Relaxed point defects in Mo3Se4 (R-3)

Each is one defect in a periodic cell, named by the atoms that it adds and removes. Nearby atoms may have rearranged, and its site needn't be the most stable one. Unless it was free, the lattice is the bulk crystal's, which may come from another functional.

One Mo vacancy (Mo23Se32), relaxed in r2SCAN:
55
Lattice="0 0 -11.3623 -9.7315 5.6185 -3.7874 0 11.2369 3.7874" pbc="T T T"
Se -6.153 5.525 -12.303
Mo -8.909 12.559 -12.159
Mo -4.022 4.041 -12.147
Mo -9.069 9.895 -12.145
Mo -8.214 5.521 -10.714
Se -2.997 5.879 -10.472
Se -8.213 8.025 -10.482
Se -7.884 14.354 -10.399
Se -4.989 8.446 -8.873
Se -1.634 3.165 -8.55
Se -6.786 5.358 -8.543
Se -1.356 8.347 -8.524
Se -6.601 11.66 -8.477
Mo -1.543 5.741 -8.362
Mo -8.792 6.946 -8.343
Mo -4.202 12.687 -8.276
Mo -6.478 14.212 -8.278
Mo -5.769 7.119 -6.906
Mo -3.416 8.318 -6.826
Mo -5.521 9.87 -6.842
Se -3.635 5.702 -6.659
Se -7.826 8.688 -6.678
Se -3.195 10.922 -6.615
Se -8.534 14.19 -6.618
Se -0.006 5.653 -6.339
Se -4.949 14.056 -6.288
Se -4.799 2.857 -5.062
Se -9.705 11.297 -5.084
Se -0.042 11.256 -5.018
Se -1.27 2.638 -4.8
Se -6.57 5.943 -4.763
Se -1.94 8.175 -4.704
Se -6.071 11.157 -4.713
Mo -6.323 8.533 -4.601
Mo -9.149 15.575 -4.595
Mo -4.237 6.989 -4.536
Mo -3.921 9.758 -4.444
Mo -0.933 9.962 -3.157
Mo -3.252 2.614 -3.109
Mo -5.541 4.19 -3.056
Mo -8.201 11.191 -3.038
Se -3.136 5.197 -2.895
Se -8.397 8.604 -2.905
Se -8.069 13.769 -2.904
Se -2.947 11.462 -2.841
Se -0.048 0.065 -2.54
Se -4.804 8.422 -2.522
Se -1.877 2.587 -0.96
Se -1.757 8.837 -0.957
Se -6.759 11.068 -0.916
Mo -1.642 11.449 -0.701
Mo -0.857 4.394 0.729
Mo -0.681 7.04 0.728
Mo -5.739 12.84 0.791
Se -3.585 11.356 0.965

One Se vacancy (Mo24Se31), relaxed in r2SCAN:
55
Lattice="0 0 -11.3623 -9.7315 5.6185 -3.7874 0 11.2369 3.7874" pbc="T T T"
Se -6.186 5.522 -12.267
Mo -4.029 4.069 -12.148
Mo -9.055 9.837 -12.114
Mo -8.849 12.476 -12.112
Mo -8.174 5.458 -10.523
Se -2.965 5.861 -10.45
Se -7.988 8.015 -10.489
Se -7.888 14.305 -10.429
Se -4.885 2.825 -10.098
Se -4.851 8.438 -8.864
Se -1.689 3.118 -8.48
Se -6.75 5.31 -8.47
Se -1.267 8.3 -8.54
Se -6.587 11.578 -8.543
Mo -1.51 5.713 -8.36
Mo -8.84 6.873 -8.321
Mo -4.234 12.663 -8.325
Mo -6.417 14.161 -8.327
Mo -5.727 7.197 -6.846
Mo -3.332 8.331 -6.818
Mo -5.491 9.846 -6.848
Mo -0.64 1.429 -6.735
Se -3.593 5.739 -6.663
Se -7.827 8.693 -6.651
Se -8.528 14.148 -6.701
Se -3.13 10.916 -6.642
Se -0.004 5.594 -6.311
Se -9.73 11.219 -5.077
Se -6.554 5.989 -4.752
Se -6.143 11.153 -4.755
Se -1.224 2.736 -4.683
Se -1.856 8.215 -4.692
Mo -4.193 7.073 -4.573
Mo -6.38 8.572 -4.537
Mo -3.991 9.714 -4.539
Mo -9.09 15.456 -4.534
Mo -3.369 2.678 -3.058
Mo -8.19 11.069 -3.061
Mo -5.549 4.186 -3.03
Se -3.174 5.256 -2.875
Se -8.444 8.49 -2.854
Mo -0.918 9.968 -2.948
Se -2.947 11.548 -2.914
Se -8.021 13.669 -2.864
Se 0 0 -2.509
Se -4.842 8.436 -2.523
Se -4.882 14.053 -1.289
Se -1.91 2.566 -0.965
Se -6.733 10.98 -0.968
Se -1.758 8.809 -0.895
Mo -1.533 11.382 -0.746
Mo -0.635 6.98 0.729
Mo -5.782 12.796 0.727
Mo -0.851 4.338 0.757
Se -3.614 11.349 0.924
